Relaxed surfaces of Sc5SeS5 (C2/m)

Miller indices refer to the conventional cell with roughly a = 11.7 Å, b = 5.3 Å, c = 7.4 Å, beta = 108.2°. A slab's termination, or an adsorbate's site, needn't be the most stable one. Unless it was free, the lattice is the bulk crystal's, which may come from another functional.

A (010) slab (15 S, 15 Sc and 3 Se atoms), relaxed in RPBE:
33
Lattice="7.5083 0 0 3.6959 11.2277 0 0 0 20.2121" pbc="T T F"
Se 1.848 5.614 7.147
S 5.602 5.614 7.141
S 5.67 1.92 7.393
S 1.78 1.965 7.407
S 5.534 9.308 7.393
S 9.424 9.262 7.407
Sc 0 0 7.558
Sc 3.776 3.665 7.64
Sc 7.427 3.759 7.643
Sc 3.777 7.468 7.643
Sc 7.428 7.563 7.64
Se 0 0 10.106
S 3.754 0 10.106
Sc 1.967 1.844 10.106
Sc 5.512 1.869 10.106
S 7.504 3.737 10.106
S 3.745 3.785 10.106
Sc 1.848 5.614 10.106
S 7.459 7.443 10.106
S 3.7 7.49 10.106
Sc 5.692 9.358 10.106
Sc 9.237 9.384 10.106
Sc 3.776 3.665 12.572
Sc 7.427 3.759 12.569
Sc 3.777 7.468 12.569
Sc 7.428 7.563 12.572
Sc 0 0 12.654
S 5.67 1.92 12.819
S 1.78 1.965 12.805
S 5.534 9.308 12.819
S 9.424 9.262 12.805
Se 1.848 5.614 13.065
S 5.602 5.614 13.071

A (010) slab with H added as an adsorbate (1 H, 15 S, 15 Sc and 3 Se atoms), relaxed in RPBE with the first 22 atoms held:
34
Lattice="7.5083 0 0 3.6959 11.2277 0 0 0 20.2121" pbc="T T F"
Se 1.848 5.614 5.897
S 5.602 5.614 5.891
S 5.67 1.92 6.143
S 5.534 9.308 6.143
S 1.78 1.965 6.157
S 9.424 9.262 6.157
Sc 0 0 6.308
Sc 3.776 3.665 6.39
Sc 7.427 3.759 6.393
Sc 3.777 7.468 6.393
Sc 7.428 7.563 6.39
Se 0 0 8.856
S 3.754 0 8.856
Sc 1.967 1.844 8.856
Sc 5.512 1.869 8.856
S 7.504 3.737 8.856
S 3.745 3.785 8.856
Sc 1.848 5.614 8.856
S 7.459 7.443 8.856
S 3.7 7.49 8.856
Sc 5.692 9.358 8.856
Sc 9.237 9.384 8.856
Sc 3.776 3.679 11.325
Sc 7.426 3.761 11.326
Sc 3.778 7.467 11.326
Sc 7.428 7.549 11.325
S 1.793 1.998 11.518
S 5.654 1.951 11.533
S 9.411 9.23 11.518
S 5.55 9.276 11.533
Sc 0 0 11.695
Se 1.848 5.614 11.808
S 5.602 5.614 11.807
H 0 0 13.514

A (010) slab with H added as an adsorbate (1 H, 15 S, 15 Sc and 3 Se atoms), relaxed in RPBE with the first 22 atoms held:
34
Lattice="7.5083 0 0 3.6959 11.2277 0 0 0 20.2121" pbc="T T F"
Se 1.848 5.614 5.897
S 5.602 5.614 5.891
S 5.67 1.92 6.143
S 5.534 9.308 6.143
S 1.78 1.965 6.157
S 9.424 9.262 6.157
Sc 0 0 6.308
Sc 3.776 3.665 6.39
Sc 7.427 3.759 6.393
Sc 3.777 7.468 6.393
Sc 7.428 7.563 6.39
Se 0 0 8.856
S 3.754 0 8.856
Sc 1.967 1.844 8.856
Sc 5.512 1.869 8.856
S 7.504 3.737 8.856
S 3.745 3.785 8.856
Sc 1.848 5.614 8.856
S 7.459 7.443 8.856
S 3.7 7.49 8.856
Sc 5.692 9.358 8.856
Sc 9.237 9.384 8.856
Sc 3.78 3.651 11.333
Sc 7.431 3.765 11.331
Sc 7.409 7.476 11.306
S 9.212 9.296 11.391
S 5.738 9.353 11.406
S 1.766 1.972 11.547
Sc 3.767 7.734 11.542
S 5.686 1.926 11.56
Sc 3.698 10.934 11.584
Se 1.895 5.639 11.816
S 5.582 5.634 11.851
H 3.714 9.367 12.918

A (010) slab with N added as an adsorbate (1 N, 15 S, 15 Sc and 3 Se atoms), relaxed in RPBE with the first 22 atoms held:
34
Lattice="7.5083 0 0 3.6959 11.2277 0 0 0 20.2121" pbc="T T F"
Se 1.848 5.614 5.897
S 5.602 5.614 5.891
S 5.67 1.92 6.143
S 5.534 9.308 6.143
S 1.78 1.965 6.157
S 9.424 9.262 6.157
Sc 0 0 6.308
Sc 3.776 3.665 6.39
Sc 7.427 3.759 6.393
Sc 3.777 7.468 6.393
Sc 7.428 7.563 6.39
Se 0 0 8.856
S 3.754 0 8.856
Sc 1.967 1.844 8.856
Sc 5.512 1.869 8.856
S 7.504 3.737 8.856
S 3.745 3.785 8.856
Sc 1.848 5.614 8.856
S 7.459 7.443 8.856
S 3.7 7.49 8.856
Sc 5.692 9.358 8.856
Sc 9.237 9.384 8.856
Sc 3.707 3.512 11.339
Sc 7.489 3.632 11.332
Sc 3.93 7.506 11.391
Sc 7.301 7.655 11.407
Sc 11.145 11.208 11.399
S 5.553 9.504 11.502
S 5.654 1.824 11.552
S 1.78 1.859 11.569
S 9.453 9.262 11.561
Se 1.858 5.608 11.766
N 5.668 6.567 12
S 5.59 4.905 12.437

A (010) slab with N added as an adsorbate (1 N, 15 S, 15 Sc and 3 Se atoms), relaxed in RPBE with the first 22 atoms held:
34
Lattice="7.5083 0 0 3.6959 11.2277 0 0 0 20.2121" pbc="T T F"
Se 1.848 5.614 5.897
S 5.602 5.614 5.891
S 5.67 1.92 6.143
S 5.534 9.308 6.143
S 1.78 1.965 6.157
S 9.424 9.262 6.157
Sc 0 0 6.308
Sc 3.776 3.665 6.39
Sc 7.427 3.759 6.393
Sc 3.777 7.468 6.393
Sc 7.428 7.563 6.39
Se 0 0 8.856
S 3.754 0 8.856
Sc 1.967 1.844 8.856
Sc 5.512 1.869 8.856
S 7.504 3.737 8.856
S 3.745 3.785 8.856
Sc 1.848 5.614 8.856
S 7.459 7.443 8.856
S 3.7 7.49 8.856
Sc 5.692 9.358 8.856
Sc 9.237 9.384 8.856
Sc 7.395 7.492 11.338
Sc 3.79 3.694 11.361
Sc 7.424 3.745 11.365
S 9.289 9.222 11.395
S 5.625 9.282 11.385
S 1.807 2.038 11.534
S 5.652 1.967 11.543
Se 1.88 5.638 11.784
S 5.66 5.59 12.025
Sc 3.778 7.764 12.432
Sc 3.679 10.702 12.435
N 3.727 9.256 13.608

A (010) slab with OH added as an adsorbate (1 H, 1 O, 15 S, 15 Sc and 3 Se atoms), relaxed in RPBE with the first 22 atoms held:
35
Lattice="7.5083 0 0 3.6959 11.2277 0 0 0 20.2121" pbc="T T F"
Se 1.848 5.614 5.897
S 5.602 5.614 5.891
S 5.67 1.92 6.143
S 5.534 9.308 6.143
S 1.78 1.965 6.157
S 9.424 9.262 6.157
Sc 0 0 6.308
Sc 3.776 3.665 6.39
Sc 7.427 3.759 6.393
Sc 3.777 7.468 6.393
Sc 7.428 7.563 6.39
Se 0 0 8.856
S 3.754 0 8.856
Sc 1.967 1.844 8.856
Sc 5.512 1.869 8.856
S 7.504 3.737 8.856
S 3.745 3.785 8.856
Sc 1.848 5.614 8.856
S 7.459 7.443 8.856
S 3.7 7.49 8.856
Sc 5.692 9.358 8.856
Sc 9.237 9.384 8.856
Sc 3.774 3.691 11.322
Sc 7.427 3.765 11.317
Sc 3.778 7.462 11.317
Sc 7.424 7.536 11.321
S 1.789 1.996 11.511
S 5.655 1.951 11.525
S 9.412 9.231 11.513
S 5.546 9.277 11.525
S 5.601 5.613 11.821
Se 9.355 5.615 11.817
Sc 7.505 0 11.889
O 7.451 0.002 13.763
H 6.809 0.005 14.484

A (010) slab with C added as an adsorbate (1 C, 15 S, 15 Sc and 3 Se atoms), relaxed in RPBE with the first 22 atoms held:
34
Lattice="7.5083 0 0 3.6959 11.2277 0 0 0 20.2121" pbc="T T F"
Se 1.848 5.614 5.897
S 5.602 5.614 5.891
S 5.67 1.92 6.143
S 5.534 9.308 6.143
S 1.78 1.965 6.157
S 9.424 9.262 6.157
Sc 0 0 6.308
Sc 3.776 3.665 6.39
Sc 7.427 3.759 6.393
Sc 3.777 7.468 6.393
Sc 7.428 7.563 6.39
Se 0 0 8.856
S 3.754 0 8.856
Sc 1.967 1.844 8.856
Sc 5.512 1.869 8.856
S 7.504 3.737 8.856
S 3.745 3.785 8.856
Sc 1.848 5.614 8.856
S 7.459 7.443 8.856
S 3.7 7.49 8.856
Sc 5.692 9.358 8.856
Sc 9.237 9.384 8.856
C 5.462 9.133 11.021
Sc 3.791 3.692 11.319
Sc 7.435 3.761 11.324
Sc 3.9 7.556 11.389
Sc 7.265 7.809 11.361
Sc 4.108 10.893 11.434
S 1.809 1.962 11.544
S 5.679 1.981 11.53
S 9.475 9.313 11.508
S 5.636 5.614 11.781
Se 9.353 5.671 11.768
S 5.417 9.103 12.842

A (010) slab (20 S, 20 Sc and 4 Se atoms), relaxed in r2SCAN:
44
Lattice="7.4138 0 0 3.6503 11.1014 0 0 0 22.7689" pbc="T T F"
Se 1.825 5.551 7.174
S 5.532 5.551 7.203
S 1.764 1.943 7.408
S 5.598 1.889 7.408
S 5.466 9.213 7.408
S 9.3 9.159 7.408
Sc 0 0 7.564
Sc 3.746 3.643 7.647
Sc 7.318 7.458 7.647
Sc 7.323 3.721 7.688
Sc 3.741 7.381 7.688
S 3.707 0 10.044
Sc 1.946 1.806 10.038
Sc 1.825 5.551 10.037
Sc 9.118 9.295 10.038
Se 0 0 10.095
Sc 5.452 1.864 10.085
S 3.698 3.735 10.093
S 7.418 3.664 10.135
S 3.646 7.437 10.135
S 7.367 7.367 10.093
Sc 5.612 9.237 10.085
S 1.821 1.887 12.633
S 9.243 9.215 12.633
Sc 0 0 12.732
S 5.541 1.816 12.676
Sc 3.787 3.686 12.684
Sc 7.292 3.745 12.731
Se 1.825 5.551 12.674
S 5.532 5.551 12.725
Sc 3.772 7.357 12.731
Sc 7.277 7.415 12.684
S 5.523 9.286 12.676
Sc 1.916 1.83 15.081
Sc 5.493 1.908 15.122
Sc 5.571 9.194 15.122
Sc 9.148 9.272 15.081
Sc 1.825 5.551 15.205
S 7.474 3.608 15.361
S 3.641 3.662 15.361
S 7.423 7.439 15.361
S 3.59 7.494 15.361
Se 0 0 15.595
S 3.707 0 15.566

A (010) slab with S5Sc3Se beyond the crystal's formula (40 S, 38 Sc and 8 Se atoms), relaxed in r2SCAN:
86
Lattice="11.6862 0 0 -4.6315 14.0857 0 0 0 22.7689" pbc="T T F"
Se 0 0 7.235
S -1.146 3.537 7.181
Se -2.316 7.043 7.165
S 8.2 10.548 7.181
S 2.295 4.734 7.422
S 5.924 5.98 7.416
S 1.13 8.106 7.416
S 4.76 9.352 7.422
S 3.298 1.113 7.458
S 7.172 2.417 7.455
S -0.118 11.669 7.455
S 3.757 12.972 7.458
Sc 8.166 4.63 7.639
Sc 3.527 7.043 7.578
Sc -1.111 9.456 7.639
Sc 9.302 1.205 7.673
Sc 1.201 2.417 7.664
Sc 0.034 5.801 7.685
Sc 7.021 8.285 7.685
Sc 5.854 11.669 7.664
Sc -2.248 12.881 7.673
Se 5.843 0 9.919
Sc 3.524 1.265 9.988
Sc 6.982 2.414 10.024
S 4.678 3.524 10.036
Sc 5.841 5.77 10.042
Sc -2.316 7.043 10.037
Sc 1.213 8.316 10.042
S 2.376 10.562 10.036
Sc 0.073 11.671 10.024
Sc 3.531 12.821 9.988
Sc 0 0 10.104
S 9.339 1.133 10.15
S 1.139 2.34 10.134
Sc 2.369 4.609 10.078
S 8.218 4.704 10.092
S 0.039 5.897 10.133
Se 3.527 7.043 10.107
S 7.016 8.189 10.133
S -1.163 9.382 10.092
Sc 4.686 9.477 10.078
S 5.915 11.746 10.134
S -2.285 12.953 10.15
S 3.496 1.133 12.619
S 6.983 2.34 12.634
S 5.882 5.897 12.636
S 1.173 8.189 12.636
S 0.072 11.746 12.634
S 3.559 12.953 12.619
Sc 5.843 0 12.665
Sc 1.139 2.414 12.745
S 10.521 3.524 12.732
Sc 8.212 4.609 12.691
S 2.375 4.704 12.677
Sc -0.002 5.77 12.727
Se -2.316 7.043 12.662
Sc 3.527 7.043 12.732
Sc 7.056 8.316 12.727
S 4.68 9.382 12.677
Sc -1.157 9.477 12.691
S -3.467 10.562 12.732
Sc 5.916 11.671 12.745
Se 0 0 12.85
Sc 9.367 1.265 12.781
Sc -2.312 12.821 12.781
Sc 3.459 1.205 15.096
Sc 7.044 2.417 15.104
Sc 2.323 4.63 15.129
Sc 5.877 5.801 15.084
Sc 1.178 8.285 15.084
Sc 4.732 9.456 15.129
Sc 0.01 11.669 15.104
Sc 3.595 12.881 15.096
Sc -2.316 7.043 15.191
S 9.141 1.113 15.31
S 1.329 2.417 15.314
S 8.138 4.734 15.346
S -1.083 9.352 15.346
S 5.725 11.669 15.314
S -2.087 12.972 15.31
S 0.081 5.98 15.353
S 6.973 8.106 15.353
Se 5.843 0 15.534
S 4.698 3.537 15.588
Se 3.527 7.043 15.604
S 2.357 10.548 15.588

A (010) slab with S5Sc3Se beyond the crystal's formula (25 S, 23 Sc and 5 Se atoms), relaxed in r2SCAN:
53
Lattice="7.4138 0 0 3.6503 11.1014 0 0 0 25.3918" pbc="T T F"
S 3.707 0 7.137
Se 0 0 7.21
S 7.393 3.484 7.486
S 3.699 3.556 7.495
S 7.365 7.546 7.495
S 3.671 7.617 7.486
Sc 1.902 1.906 7.644
Sc 5.485 1.89 7.632
Sc 5.579 9.211 7.632
Sc 9.162 9.196 7.644
Sc 7.312 3.751 10.012
Se 1.825 5.551 9.962
Sc 3.752 7.35 10.012
Sc 0 0 10.075
S 5.551 1.823 10.112
S 1.814 1.875 10.114
Sc 3.765 3.726 10.062
S 5.532 5.551 10.079
Sc 7.299 7.375 10.062
S 9.25 9.227 10.114
S 5.514 9.279 10.112
Se 0 0 12.696
S 3.707 0 12.696
Sc 1.927 1.82 12.696
Sc 5.466 1.868 12.696
S 7.44 3.645 12.696
S 3.675 3.717 12.696
Sc 1.825 5.551 12.696
S 7.389 7.384 12.696
S 3.625 7.457 12.696
Sc 5.598 9.233 12.696
Sc 9.137 9.282 12.696
Sc 0 0 15.316
S 5.551 1.823 15.28
S 1.814 1.875 15.278
Sc 3.765 3.726 15.329
S 5.532 5.551 15.313
Sc 7.299 7.375 15.329
S 9.25 9.227 15.278
S 5.514 9.279 15.28
Sc 7.312 3.751 15.38
Se 1.825 5.551 15.43
Sc 3.752 7.35 15.38
Sc 1.902 1.906 17.748
Sc 9.162 9.196 17.748
Sc 5.485 1.89 17.759
Sc 5.579 9.211 17.759
S 7.393 3.484 17.906
S 3.699 3.556 17.896
S 7.365 7.546 17.896
S 3.671 7.617 17.906
Se 0 0 18.182
S 3.707 0 18.255

A (010) slab with S4Sc4Se2 beyond the crystal's formula (44 S, 44 Sc and 10 Se atoms), relaxed in r2SCAN:
98
Lattice="7.4138 0 0 -0.1132 22.2029 0 0 0 28.0148" pbc="T T F"
Se 0.012 0.024 7.247
S 3.695 3.226 7.347
S 7.369 3.741 7.513
Sc 1.626 2.026 7.704
Sc 5.741 1.981 7.702
S 1.764 16.611 9.814
Se 5.478 16.612 9.788
Se 1.836 5.635 9.891
Sc 3.763 3.712 10.011
S 5.512 5.646 9.964
S 1.831 12.974 10.037
S 5.415 13.029 10.037
S 1.736 20.246 10.044
S 5.502 20.19 10.034
Sc 7.299 22.033 9.967
S 5.581 1.828 10.137
S 1.778 1.893 10.134
Sc 7.304 3.83 10.118
S 1.876 9.203 10.058
S 5.474 9.259 10.052
Sc 3.649 11.098 10.197
Sc 3.741 7.429 10.326
Sc 7.307 7.481 10.283
Sc -0.019 14.724 10.263
Sc 3.559 14.801 10.305
Sc -0.023 18.438 10.29
Sc 3.553 18.491 10.267
Sc 5.474 16.636 12.647
Sc 5.354 20.38 12.648
Se 7.298 22.191 12.646
S 3.709 -0.001 12.68
Sc 1.937 1.811 12.738
Sc 5.463 1.876 12.744
S 0.012 3.659 12.696
S 3.681 3.723 12.65
Sc 1.823 5.553 12.677
S 7.372 7.386 12.737
Sc 1.704 9.31 12.684
Sc 5.61 9.256 12.721
Se 3.65 11.111 12.731
S 7.356 11.111 12.687
Sc 5.596 12.913 12.669
Sc 1.69 12.966 12.714
S -0.063 14.833 12.71
S 3.603 18.449 12.713
S 7.295 18.521 12.739
Sc 1.848 20.327 12.694
S 3.635 7.459 12.783
S 3.652 14.761 12.754
S 5.491 20.294 15.232
Sc 0.002 -0.002 15.338
S 1.813 1.892 15.319
Sc 3.776 3.674 15.27
Sc 7.302 3.74 15.277
S 5.53 5.551 15.334
Sc 7.278 7.427 15.321
S 1.831 9.232 15.275
S 5.523 9.305 15.302
S 1.775 12.921 15.305
S 5.474 12.992 15.261
Sc 0.022 14.787 15.301
Sc 3.529 14.84 15.345
S 1.77 16.643 15.328
Se 5.475 16.642 15.284
Sc 0.008 18.443 15.33
Sc 3.516 18.498 15.293
S 1.754 20.368 15.277
S 5.558 1.828 15.365
Se 1.828 5.563 15.368
Sc 3.772 7.373 15.366
Sc 3.651 11.118 15.368
Sc 1.735 9.315 17.724
Sc 5.572 9.262 17.748
Sc 5.567 12.952 17.71
Sc 1.819 20.273 17.732
Sc 5.384 20.324 17.689
Sc 1.731 13.03 17.752
Sc 5.476 16.656 17.818
Sc 1.935 1.721 17.897
S 0.047 3.658 17.88
S 3.658 3.723 17.878
Sc 5.476 1.839 18.004
Sc 1.827 5.72 18.048
S -0.024 7.507 17.971
S 3.623 7.564 17.981
S 3.711 14.724 17.978
S 7.295 14.779 17.977
S 3.652 18.495 17.962
S 7.249 18.551 17.957
S 3.614 22.108 18.051
Se 7.289 22.119 18.124
S -0.052 11.142 18.201
Se 3.647 11.141 18.227
Sc 0.199 3.525 20.311
Sc 3.498 3.57 20.313
S 1.87 1.809 20.502
S 5.543 2.325 20.667
Se 1.813 5.526 20.768

A (010) slab with S6Sc4Se2 beyond the crystal's formula (46 S, 44 Sc and 10 Se atoms), relaxed in r2SCAN:
100
Lattice="7.4138 0 0 -0.1132 22.2029 0 0 0 25.3918" pbc="T T F"
S 5.484 5.069 6.709
S 1.784 16.777 7.175
Se 5.462 16.77 7.175
Se 1.83 5.486 7.322
S 1.737 1.87 7.402
S 1.767 13.204 7.437
S 5.494 13.26 7.431
S 5.579 1.755 7.504
Sc 3.741 3.653 7.496
Sc 7.279 3.729 7.531
S 5.53 20.307 7.477
S 1.709 20.365 7.462
Sc 7.404 0.023 7.602
Sc -0.027 14.871 7.62
Sc 3.579 14.852 7.624
Sc -0.025 18.563 7.699
Sc 3.562 18.65 7.668
Se 3.648 11.041 9.825
Sc 1.833 5.657 9.902
S 7.352 11.042 9.926
Sc 1.925 1.815 10.017
S 3.679 3.723 10.038
Sc 1.716 12.928 9.982
Sc 5.566 12.894 9.953
Sc 5.456 16.719 10.025
S 3.701 0.003 10.12
Sc 5.461 1.837 10.084
S 0.021 3.671 10.088
S -0.015 7.444 10.084
S 3.615 7.502 10.1
S 3.664 14.783 10.086
S 7.321 14.832 10.095
S 3.596 18.496 10.126
Sc 1.853 20.356 10.129
Sc 5.36 20.403 10.131
Se -0.11 22.197 10.149
S 7.3 18.556 10.156
Sc 5.582 9.203 10.252
Sc 1.731 9.253 10.304
S 1.808 1.896 12.625
Sc 3.669 11.101 12.609
S 1.801 12.931 12.614
S 5.461 13.004 12.612
S 5.547 1.831 12.669
Sc 3.782 3.69 12.682
Sc 7.294 3.74 12.707
Se 1.825 5.551 12.696
S 5.532 5.551 12.696
Sc 3.77 7.361 12.684
Sc 7.282 7.412 12.71
S 5.517 9.271 12.723
Sc 0.003 14.773 12.705
Sc 3.544 14.841 12.66
S 1.769 16.652 12.696
Se 5.475 16.652 12.696
Sc -0.007 18.463 12.732
Sc 3.534 18.531 12.687
Sc 7.396 0 12.783
S 1.842 9.206 12.767
S 5.49 20.3 12.78
S 1.736 20.373 12.778
Sc 1.919 1.848 15.088
Sc 5.482 1.899 15.14
Se 3.647 11.108 15.243
S 3.651 14.749 15.236
S 0.035 3.6 15.292
S 3.665 3.658 15.308
S 3.629 7.43 15.304
Sc 5.603 9.265 15.308
S -0.051 11.098 15.272
Sc 1.684 12.948 15.263
Sc 5.591 12.901 15.261
S -0.059 14.808 15.266
S 3.629 18.473 15.297
S 7.287 18.522 15.306
S -0.028 7.378 15.354
Sc 1.725 9.286 15.375
Sc 5.495 16.585 15.367
Sc 1.821 20.376 15.41
Sc 5.385 20.41 15.438
S 3.712 0.059 15.466
Sc 1.817 5.445 15.49
Se 0.002 0.061 15.567
Sc -0.025 14.654 17.724
Sc 3.562 14.741 17.693
Sc 3.66 11.078 17.789
Sc 3.565 18.433 17.772
Sc -0.042 18.452 17.768
Sc 3.785 7.372 17.861
Sc 7.323 7.449 17.895
S 5.486 9.347 17.888
S 1.828 12.94 17.93
S 5.421 12.997 17.915
S 1.913 9.231 17.99
S 5.456 20.045 17.961
S 1.77 20.1 17.955
Se 1.82 5.615 18.07
S 1.753 16.528 18.217
Se 5.489 16.534 18.217
S 5.58 6.033 18.683

A (010) slab with S3ScSe beyond the crystal's formula (48 S, 46 Sc and 10 Se atoms), relaxed in r2SCAN:
104
Lattice="11.6862 0 0 -4.6315 14.0857 0 0 0 25.3918" pbc="T T F"
S 10.365 3.628 7.053
S 8.139 10.414 7.121
Se 9.346 7.04 7.197
Se -4.487 14.08 7.256
S 5.868 5.945 7.436
S 1.098 8.088 7.4
S 4.734 9.358 7.398
S -0.209 11.708 7.424
S 3.791 13.056 7.386
S 7.151 2.381 7.497
S 2.331 4.82 7.463
Sc 3.484 7.051 7.536
Sc 9.395 1.308 7.595
Sc 8.132 4.61 7.608
Sc 0.041 5.693 7.625
Sc -1.073 9.392 7.621
Sc 5.816 11.691 7.599
Sc 6.955 8.205 7.676
Sc -2.475 12.508 7.723
Se 5.792 0.025 9.914
Sc 3.513 12.852 9.912
Sc 0.039 0.04 10.029
Sc 2.365 4.562 10.023
Sc 9.357 7.049 10.033
Sc 1.192 8.333 10.035
S 2.362 10.583 10.001
Sc 0.075 11.667 10.033
S 9.362 1.162 10.074
S 1.243 2.309 10.127
Sc 6.987 2.402 10.053
S 4.678 3.509 10.055
S 8.198 4.709 10.1
Sc 5.836 5.778 10.087
S 0.034 5.895 10.098
Se 3.509 7.049 10.084
S 6.996 8.184 10.127
S -1.181 9.387 10.085
Sc 4.665 9.5 10.066
S 5.906 11.763 10.064
S -2.243 12.996 10.126
Sc 3.542 1.308 10.396
S 3.572 12.966 12.542
Sc 5.894 11.64 12.65
Se 0 0 12.696
Sc 5.843 0 12.696
Sc 9.363 1.281 12.653
S 7.004 2.33 12.702
Sc 1.16 2.446 12.742
S 10.521 3.523 12.706
Sc 8.188 4.615 12.719
S 2.359 4.708 12.685
Sc 0.003 5.77 12.689
S 5.904 5.92 12.709
Se -2.316 7.043 12.696
Sc 3.527 7.043 12.696
S 1.15 8.166 12.683
Sc 7.051 8.315 12.703
S 4.696 9.378 12.707
Sc -1.134 9.471 12.673
S -3.466 10.562 12.686
S 0.051 11.756 12.69
Sc -2.308 12.804 12.739
S 3.482 1.12 12.85
Sc 3.512 12.778 14.996
S 9.298 1.089 15.266
S 1.149 2.322 15.328
Sc 2.389 4.586 15.325
S 8.235 4.698 15.307
S 0.059 5.902 15.265
Se 3.546 7.037 15.308
S 7.02 8.19 15.294
Sc 1.219 8.308 15.305
S -1.144 9.377 15.292
S 2.377 10.576 15.337
Sc 0.068 11.684 15.338
S 5.811 11.777 15.265
S -2.307 12.924 15.318
Sc 6.979 2.419 15.359
S 4.693 3.503 15.391
Sc 5.863 5.752 15.357
Sc -2.303 7.037 15.359
Sc 4.689 9.524 15.368
Sc 7.015 14.046 15.363
Sc 3.542 1.233 15.48
Se 1.263 14.061 15.478
Sc 9.53 1.578 17.669
Sc 0.099 5.881 17.716
Sc 1.239 2.395 17.793
Sc 8.127 4.693 17.771
Sc 7.013 8.392 17.767
Sc -1.077 9.476 17.784
Sc -2.341 12.778 17.797
Sc 3.571 7.034 17.856
S 4.724 9.266 17.928
S -0.097 11.704 17.895
S 3.264 1.029 18.006
S 7.264 2.378 17.968
S 2.321 4.728 17.994
S 5.957 5.998 17.992
S 1.186 8.14 17.956
Se 11.542 0.005 18.136
Se -2.291 7.045 18.195
S -1.085 3.672 18.271
S -3.31 10.458 18.339

A (201) slab (30 S, 30 Sc and 6 Se atoms), relaxed in r2SCAN:
66
Lattice="10.4918 0 0 -2.623 10.7782 0 0 0 26.3543" pbc="T T F"
S 7.864 3.437 7.5
S 0.09 5.829 8.046
S 5.15 5.822 8.05
Sc 7.871 5.708 8.242
Sc 2.619 6.057 8.412
S 7.867 8.32 8.452
S 2.623 8.458 8.514
Sc -0.034 8.193 8.944
Sc 5.282 8.177 8.955
Se 7.871 0.029 9.142
Se 2.617 0.074 9.088
Sc 7.873 10.68 9.561
Sc 2.614 10.765 9.604
Sc 7.873 2.622 9.744
S 0.037 2.503 10.004
S 5.205 2.533 10.023
Sc 2.616 2.446 10.218
S 2.621 5.007 10.638
Sc 0.011 5.128 10.561
Sc 5.233 5.132 10.571
S 7.87 5.069 10.65
S -0.019 7.599 11.29
S 5.266 7.601 11.305
Sc -0.008 10.082 11.921
S 2.627 10.103 11.945
Sc 5.254 10.092 11.939
S 7.866 10.084 11.932
S 7.869 1.91 12.386
Sc -0.034 1.82 12.593
S 2.621 1.849 12.608
Sc 5.279 1.826 12.62
Se -0.003 4.418 13.171
Sc 2.623 4.423 13.177
Se 5.249 4.428 13.183
Sc 7.869 4.423 13.177
Sc -0.033 7.02 13.734
S 2.625 6.998 13.746
Sc 5.28 7.026 13.762
S 7.868 6.936 13.968
S -0.004 9.521 14.409
Sc 2.63 9.543 14.433
S 5.249 9.54 14.422
Sc 7.861 9.532 14.415
S -0.02 1.245 15.049
S 5.265 1.247 15.065
S 2.625 3.839 15.716
S 7.867 3.777 15.704
Sc 0.013 3.714 15.783
Sc 5.235 3.718 15.794
Sc 2.63 6.4 16.136
S 0.041 6.313 16.331
S 5.209 6.343 16.35
Sc 7.865 6.224 16.611
Sc 0.009 8.86 16.75
Sc 5.242 8.945 16.793
Se 7.867 8.818 17.212
Se 2.629 8.772 17.266
Sc -0.036 0.669 17.399
Sc 5.28 0.654 17.41
S 2.623 0.388 17.84
S 7.871 0.526 17.902
Sc 2.627 2.789 17.943
Sc 7.867 3.139 18.112
S 0.096 3.025 18.305
S 5.156 3.018 18.309
S 7.873 5.41 18.854

A (201) slab (15 S, 15 Sc and 3 Se atoms), relaxed in r2SCAN with the first 11 atoms held:
33
Lattice="5.2459 0 0 -2.623 10.7782 0 0 0 25.7343" pbc="T T F"
S 2.623 1.287 11.268
Sc 0 1.216 11.351
S 0 3.822 11.849
Sc 2.623 3.759 12.003
Sc 0 6.355 12.557
Se 2.623 6.355 12.557
Sc 2.623 8.951 13.112
S 0 8.888 13.266
S 0 0.645 13.846
Sc 2.623 0.715 13.764
S 2.623 3.178 14.466
S 2.623 7.745 7.386
Sc 0 7.941 7.75
S 0 10.357 7.878
Sc 2.623 10.137 8.322
Se 0 2.04 8.407
Sc 2.623 1.922 8.937
S 2.623 4.482 9.348
Sc 0 4.452 9.487
Sc 2.623 7.072 9.925
S 0 6.981 10.015
S 2.623 9.542 10.669
S 0 5.698 15.07
Sc 2.623 5.675 15.163
S 2.623 8.277 15.676
Sc 0 8.153 15.962
Sc 0 0.066 16.211
Se 0 10.753 16.582
Sc 2.623 2.601 16.816
S 0 2.432 17.292
Sc 0 5.087 17.498
S 2.623 4.932 17.642
S 0 7.351 18.202
